Relaxed point defects in Co3Pt6Nb20Al (P2/m)

Each is one defect in a periodic cell, named by the atoms that it adds and removes. Nearby atoms may have rearranged, and its site needn't be the most stable one. Unless it was free, the lattice is the bulk crystal's, which may come from another functional.

One interstitial O atom (Al2Co6Nb40OPt12, net moment 0.2 μB), relaxed in r2SCAN with the lattice free:
61
Lattice="0 -10.2972 0 -0.1227 -15.4458 9.8411 -9.7392 30.8916 -9.7531" pbc="T T T"
Pt -7.442 12.868 -5.491
Pt -7.463 18.032 -5.524
Nb -8.552 15.438 -5.23
Nb -8.566 20.577 -5.247
Nb -9.465 12.864 -3.601
Nb -9.467 18.005 -3.609
Nb -6.654 6.421 -3.056
Nb -6.673 9.036 -3.055
Nb -6.662 11.546 -3.07
Nb -6.692 14.193 -3.04
Pt -9.151 10.259 -2.473
Pt -9.128 15.486 -2.469
Pt -4.263 2.58 -2.338
Pt -4.227 7.742 -2.316
Nb -1.758 -3.899 -1.721
Nb -1.768 1.303 -1.732
Nb -1.74 3.854 -1.712
Nb -1.62 -1.295 -1.59
Nb -4.529 -0.005 -1.184
Nb -4.535 5.149 -1.182
Nb -8.804 7.778 -0.977
Nb -8.744 12.632 -1.03
Co -7.239 5.2 -0.594
Co -7.276 10.259 -0.567
Nb -6.196 2.582 -0.319
Nb -6.193 7.72 -0.318
Nb -3.676 -2.566 0.38
Nb -3.679 2.571 0.379
Co -2.595 -5.187 0.629
Co -2.632 0.051 0.656
Nb -1.067 -7.668 1.039
Nb -1.127 -2.813 1.091
Nb -5.337 0.001 1.243
Nb -5.342 5.143 1.245
Nb -8.251 3.854 1.651
Nb -8.114 1.249 1.782
Nb -8.103 6.451 1.794
Nb -8.132 9.003 1.773
Pt -5.608 -2.569 2.4
Pt -5.645 2.593 2.378
Pt -0.743 -10.257 2.531
Pt -0.72 -5.186 2.534
Nb -3.217 -9.025 3.117
Nb -3.198 -6.41 3.116
Nb -3.21 -3.9 3.132
Nb -3.179 -1.253 3.102
Nb -0.406 -12.879 3.662
Nb -0.404 -7.738 3.671
Nb -6.017 -5.154 3.932
Nb -6.017 -0.007 3.936
Al -4.997 -7.722 4.951
Al -4.997 -2.569 4.951
Nb -1.305 -15.463 5.309
Nb -1.319 -10.305 5.291
Pt -2.429 -12.875 5.553
Pt -2.409 -7.711 5.586
Nb -3.977 -10.304 5.966
Nb -3.977 -5.154 5.971
Co -0.127 -25.322 9.828
Co -0.127 -20.615 9.828
O -0.127 -16.961 9.828
